Relaxed structures from a DFT study of the aqueous cleavage of the Si-N bond of Si(NHSiH3)2F-NHSiH3 (a cluster model of silicon nitride) by water (helped by NH4⁺); 3 further explicit waters

They can include metastable forms and fragments. Learned potentials proposed many of the starting structures.

The reactants' complex (1 F, 24 H, 4 N, 4 O and 4 Si atoms, charge +1, singlet), relaxed in B3LYP-D4 in a continuum of water:
37
pbc="F F F"
F -0.56 0.861 -1.668
Si -0.779 1.117 -0.07
N -0.758 -0.377 0.732
Si -2.035 -1.054 1.689
N -2.289 1.891 0.069
Si -2.828 3.064 1.23
N 0.532 2.073 0.484
Si 1.354 1.827 2.011
O 2.778 1.494 -1.379
N 0.04 -1.866 -2.66
O 2.624 -1.183 -1.747
O -0.329 -3.863 -0.692
O 1.541 -2.267 0.517
H 0.081 -0.969 0.657
H -1.501 -2.276 2.337
H -2.492 -0.104 2.734
H -3.223 -1.426 0.877
H -2.989 1.612 -0.622
H -4.162 2.683 1.755
H -1.844 3.101 2.335
H -2.941 4.425 0.644
H 0.551 3.04 0.151
H 2.174 0.595 1.952
H 0.414 1.709 3.152
H 2.232 3.002 2.219
H 2.623 2.003 -2.19
H 2.008 1.698 -0.805
H -0.25 -2.622 -1.998
H 1.037 -1.621 -2.461
H -0.063 -2.185 -3.628
H -0.535 -1.029 -2.511
H 3.447 -1.511 -2.138
H 2.731 -0.199 -1.655
H -1.152 -3.889 -0.18
H 0.323 -3.394 -0.118
H 2.06 -1.904 -0.241
H 2.18 -2.458 1.219

The products' complex (1 F, 24 H, 4 N, 4 O and 4 Si atoms, charge +1, singlet), relaxed in B3LYP-D4 in a continuum of water:
37
pbc="F F F"
F -0.753 -2.256 -0.269
Si -0.698 -0.609 -0.744
N -0.527 1.292 -1.35
Si 0.204 1.599 -2.97
N -2.063 -0.836 -1.776
Si -2.93 -2.316 -2.009
N -0.543 -1.701 2.977
Si 1.183 -1.953 3.023
O 0.889 -0.773 -1.309
N 2.9 0.658 0.091
O 1.31 2.915 0.442
O -0.628 2.264 2.206
O -0.865 -0.032 0.806
H -1.449 1.738 -1.274
H 1.667 1.658 -2.792
H -0.309 2.903 -3.449
H -0.202 0.524 -3.895
H -2.445 -0.045 -2.288
H -4.017 -2.022 -2.981
H -3.56 -2.837 -0.768
H -2.092 -3.402 -2.578
H -0.934 -1.155 3.748
H 1.542 -2.797 1.86
H 1.838 -0.627 2.908
H 1.677 -2.612 4.263
H 3.748 0.821 -0.461
H 1.204 -1.689 -1.318
H 2.235 0.057 -0.445
H 2.421 1.568 0.292
H -1.11 -2.546 2.871
H 3.153 0.196 0.971
H 1.53 3.855 0.357
H 0.638 2.843 1.167
H -1.443 2.783 2.137
H -0.794 1.443 1.674
H 0.053 1.8 -0.661
H -0.828 -0.707 1.544

An intermediate (1 F, 24 H, 4 N, 4 O and 4 Si atoms, charge +1, singlet), relaxed in B3LYP-D4 in a continuum of water:
37
pbc="F F F"
F 0.453 0.051 2.15
Si -0.36 0.477 0.68
N -1.523 1.416 1.556
Si -1.543 1.709 3.256
N 1.093 1.162 0.032
Si 2.624 1.267 0.818
N -0.667 -1.225 0.35
Si -0.723 -2.453 1.58
O -3.855 0.388 -0.953
N 1.847 -1.915 -1.051
O -1.263 0.962 -0.95
O -0.271 0.067 -3.2
O 2.489 0.087 -2.984
H -2.224 1.925 1.023
H -2.696 2.611 3.527
H -1.731 0.48 4.068
H -0.318 2.385 3.761
H 1.038 1.626 -0.872
H 3.551 1.949 -0.126
H 3.203 -0.066 1.132
H 2.606 2.05 2.082
H -1.298 -1.413 -0.429
H -1.507 -2.071 2.781
H -1.368 -3.647 0.971
H 0.639 -2.843 2.021
H -4.41 1.124 -1.256
H -4.148 0.218 -0.043
H 2.133 -1.182 -1.734
H 0.941 -1.648 -0.591
H 2.573 -2.017 -0.334
H 1.734 -2.81 -1.538
H -2.245 0.767 -0.969
H -0.875 0.605 -1.811
H 0.714 0.091 -3.173
H -0.497 -0.868 -3.32
H 2.886 0.921 -2.687
H 3.001 -0.178 -3.765

An intermediate (1 F, 24 H, 4 N, 4 O and 4 Si atoms, charge +1, singlet), relaxed in B3LYP-D4 in a continuum of water:
37
pbc="F F F"
F 1.749 1.732 -0.887
Si 1.183 0.31 -0.117
N 2.679 0.097 0.691
Si 4.072 1.125 0.592
N 0.595 -0.317 -1.602
Si 0.848 0.322 -3.196
N -0.062 1.4 0.782
Si -1.501 1.993 -0.175
O -2.01 -0.066 2.49
N -2.741 -1.686 -2.1
O -1.938 -1.93 0.435
O 0.362 -1.104 3.384
O 0.494 -1.169 0.781
H 2.793 -0.734 1.269
H 5.103 0.528 1.481
H 4.637 1.212 -0.778
H 3.796 2.507 1.059
H 0.153 -1.234 -1.584
H 0.183 1.631 -3.404
H 0.252 -0.659 -4.139
H 2.285 0.482 -3.532
H -0.458 0.932 1.616
H -2.263 0.809 -0.591
H -0.971 2.759 -1.315
H -2.269 2.853 0.747
H -2.204 -0.74 1.799
H -2.856 0.149 2.91
H 0.446 2.221 1.141
H -2.026 -2.027 -2.748
H -2.9 -0.703 -2.332
H -3.604 -2.187 -2.324
H -2.066 -2.858 0.686
H -2.269 -1.847 -0.536
H 0.928 -0.437 3.802
H -0.532 -0.692 3.325
H -0.455 -1.497 0.58
H 0.569 -1.173 1.79

An intermediate (1 F, 24 H, 4 N, 4 O and 4 Si atoms, charge +1, singlet), relaxed in B3LYP-D4 in a continuum of water:
37
pbc="F F F"
F -0.204 -2.077 0.686
Si -0.229 -0.717 -0.372
N 1.287 -1.153 -1.04
Si 2.219 -2.576 -0.705
N -0.142 0.384 1.144
Si 0.333 -0.342 2.741
N -1.822 -1.099 -0.878
Si -2.843 -2.352 -0.256
O -2.467 2.304 -1.342
N 3.401 1.466 0.521
O -0.254 0.823 -1.42
O 1.786 2.324 -1.45
O -2.688 1.569 1.344
H 1.664 -0.56 -1.777
H 3.403 -2.525 -1.602
H 1.479 -3.832 -0.982
H 2.702 -2.634 0.697
H -1.098 0.819 1.257
H 1.601 -1.071 2.569
H -0.78 -1.182 3.21
H 0.522 0.817 3.642
H -2.241 -0.524 -1.606
H -2.317 -3.718 -0.505
H -4.147 -2.225 -0.958
H -3.085 -2.219 1.203
H -3.144 2.026 -1.981
H 0.463 1.191 0.942
H 3.068 1.774 1.438
H 3.422 0.444 0.546
H -2.34 3.254 -1.501
H 4.37 1.781 0.441
H -1.069 1.401 -1.413
H 0.582 1.437 -1.454
H 2.276 2.245 -2.283
H 2.426 2.005 -0.718
H -3.374 0.894 1.46
H -2.761 1.849 0.405

An intermediate (1 F, 24 H, 4 N, 4 O and 4 Si atoms, charge +1, singlet), relaxed in B3LYP-D4 in a continuum of water:
37
pbc="F F F"
F -1.538 1.702 1.198
Si -0.1 0.744 1.15
N 1.498 -0.468 1.126
Si 1.541 -1.806 2.333
N 0.507 1.553 2.556
Si -0.291 2.8 3.447
N 0.248 1.282 -0.457
Si -0.568 2.543 -1.31
O -0.996 -0.683 1.357
N -1.863 -0.853 -2.874
O -1.055 -2.442 -0.701
O 0.791 -0.296 -3.618
O 1.495 -1.857 -1.473
H 2.341 0.113 1.202
H 2.964 -2.165 2.537
H 0.808 -2.952 1.767
H 0.956 -1.338 3.603
H 1.437 1.326 2.9
H -1.587 2.367 4.031
H 0.612 3.17 4.57
H -0.55 4.031 2.655
H 1.052 0.895 -0.944
H -1.955 2.178 -1.71
H 0.201 2.801 -2.555
H -0.646 3.816 -0.549
H 1.162 -0.881 -2.913
H -2.39 -0.025 -2.575
H -0.927 -0.571 -3.257
H -1.701 -1.486 -2.058
H 1.072 -0.694 -4.455
H -2.4 -1.346 -3.596
H -1.931 -0.524 1.556
H -1.394 -3.31 -0.436
H 0.612 -2.237 -1.241
H 1.571 -0.902 0.185
H -1.068 -1.872 0.11
H 2.095 -2.613 -1.56

An intermediate (1 F, 24 H, 4 N, 4 O and 4 Si atoms, charge +1, singlet), relaxed in B3LYP-D4 in a continuum of water:
37
pbc="F F F"
F 0.693 1.747 0.805
Si -0.399 0.766 -0.152
N -0.881 -0.097 1.289
Si -0.93 0.623 2.875
N -1.215 2.194 -0.678
Si -0.77 3.833 -0.346
N -1.539 -0.385 -1.293
Si -1.22 -0.372 -3.071
O -1.055 -3.148 -0.526
N 1.616 -1.779 1.652
O 3.047 0.668 1.804
O 0.894 0.148 -1.047
O 1.562 -2.52 -1.101
H 0.662 -1.368 1.586
H 0.409 0.627 3.514
H -1.445 2.015 2.868
H -1.837 -0.214 3.701
H -2.047 2.1 -1.256
H 0.601 4.165 -0.811
H -1.728 4.692 -1.092
H -0.857 4.198 1.091
H -1.438 -1.373 -0.974
H -0.174 -1.371 -3.349
H -2.486 -0.751 -3.739
H -0.818 0.986 -3.481
H -1.59 -0.821 1.168
H -0.108 -3.093 -0.793
H -1.458 -3.772 -1.147
H -2.523 -0.156 -1.107
H 1.676 -2.423 2.446
H 2.288 -0.988 1.766
H 2.283 1.171 1.456
H 3.749 0.793 1.148
H 1.748 0.568 -0.866
H 2.107 -2.823 -1.842
H 1.373 -1.566 -1.262
H 1.81 -2.274 0.763

An intermediate (1 F, 24 H, 4 N, 4 O and 4 Si atoms, charge +1, singlet), relaxed in B3LYP-D4 in a continuum of water:
37
pbc="F F F"
F 0.103 -1.023 1.08
Si 0.906 0.17 -0.06
N 2.402 -0.655 0.266
Si 2.638 -2.098 1.174
N 0.341 1.445 1.02
Si -0.251 1.192 2.631
N -0.191 -0.41 -1.28
Si -1.499 -1.512 -1.107
O -1.736 2.691 -0.496
N -1.054 -2.888 2.656
O 1.662 1.393 -1.144
O -0.749 1.349 -4.372
O 0.055 2.827 -2.367
H 3.246 -0.252 -0.139
H 4.08 -2.452 1.069
H 1.854 -3.255 0.663
H 2.32 -1.969 2.621
H 0.859 2.318 0.915
H -1.595 0.566 2.636
H -0.376 2.537 3.257
H 0.638 0.381 3.504
H -0.102 0.014 -2.201
H -2.517 -1.087 -0.108
H -1.088 -2.892 -0.737
H -2.182 -1.591 -2.429
H -1.961 3.524 -0.053
H -1.11 2.225 0.12
H -0.802 -3.823 2.312
H -0.614 -2.16 2.052
H -2.075 -2.786 2.637
H -0.722 -2.785 3.623
H 0.793 2.219 -1.859
H 2.289 1.027 -1.785
H -1.102 1.839 -5.132
H -1.467 0.753 -4.103
H -0.718 2.883 -1.707
H -0.276 2.288 -3.156
